Relaxed crystal structures

Tl2HgSe4 (Pmn21), relaxed in r2SCAN+rVV10:
{"group": "Pmn2_1", "cell": {"a": 8.332, "b": 7.146, "c": 6.858}, "sites": [["Tl", "4b", 0.2506, 0.3358, 0], ["Hg", "2a", 0, 0.8242, -0.0034], ["Se", "4b", 0.2166, 0.3074, 0.3885], ["Se", "2a", 0, 0.8739, 0.3857], ["Se", "2a", 0, 0.1719, 0.8275]]}

Tl2HgSe4 (I-42d), relaxed in r2SCAN+rVV10:
{"group": "I-42d", "cell": {"a": 10.608, "c": 7.896}, "sites": [["Hg", "4a", 0, 0, 0], ["Tl", "8d", 0.3746, 0.25, 0.125], ["Se", "16e", 0.0981, 0.1615, 0.2171]]}

AgHgSbSe4 (I-4), relaxed in r2SCAN+rVV10:
{"group": "I-4", "cell": {"a": 5.791, "c": 11.402}, "sites": [["Sb", "2a", 0, 0, 0], ["Hg", "2b", 0, 0, 0.5], ["Ag", "2c", 0, 0.5, 0.25], ["Se", "8g", 0.2681, 0.2047, 0.1398]]}

Tl2HgSe4 (Cmc21), relaxed in r2SCAN+rVV10:
{"group": "Cmc2_1", "cell": {"a": 8.342, "b": 14.39, "c": 6.866}, "sites": [["Tl", "8b", 0.2489, 0.5822, 0], ["Hg", "4a", 0, 0.8379, -0.0023], ["Se", "8b", 0.2192, 0.595, 0.3887], ["Se", "4a", 0, 0.816, 0.3868], ["Se", "4a", 0, 0.3327, 0.33]]}

Tl2HgSe4 (Cmc21), relaxed in r2SCAN:
{"group": "Cmc2_1", "cell": {"a": 8.428, "b": 14.577, "c": 6.942}, "sites": [["Tl", "8b", 0.2493, 0.5819, 0], ["Hg", "4a", 0, 0.8385, -0.0028], ["Se", "8b", 0.2228, 0.5934, 0.3864], ["Se", "4a", 0, 0.819, 0.3847], ["Se", "4a", 0, 0.3326, 0.338]]}
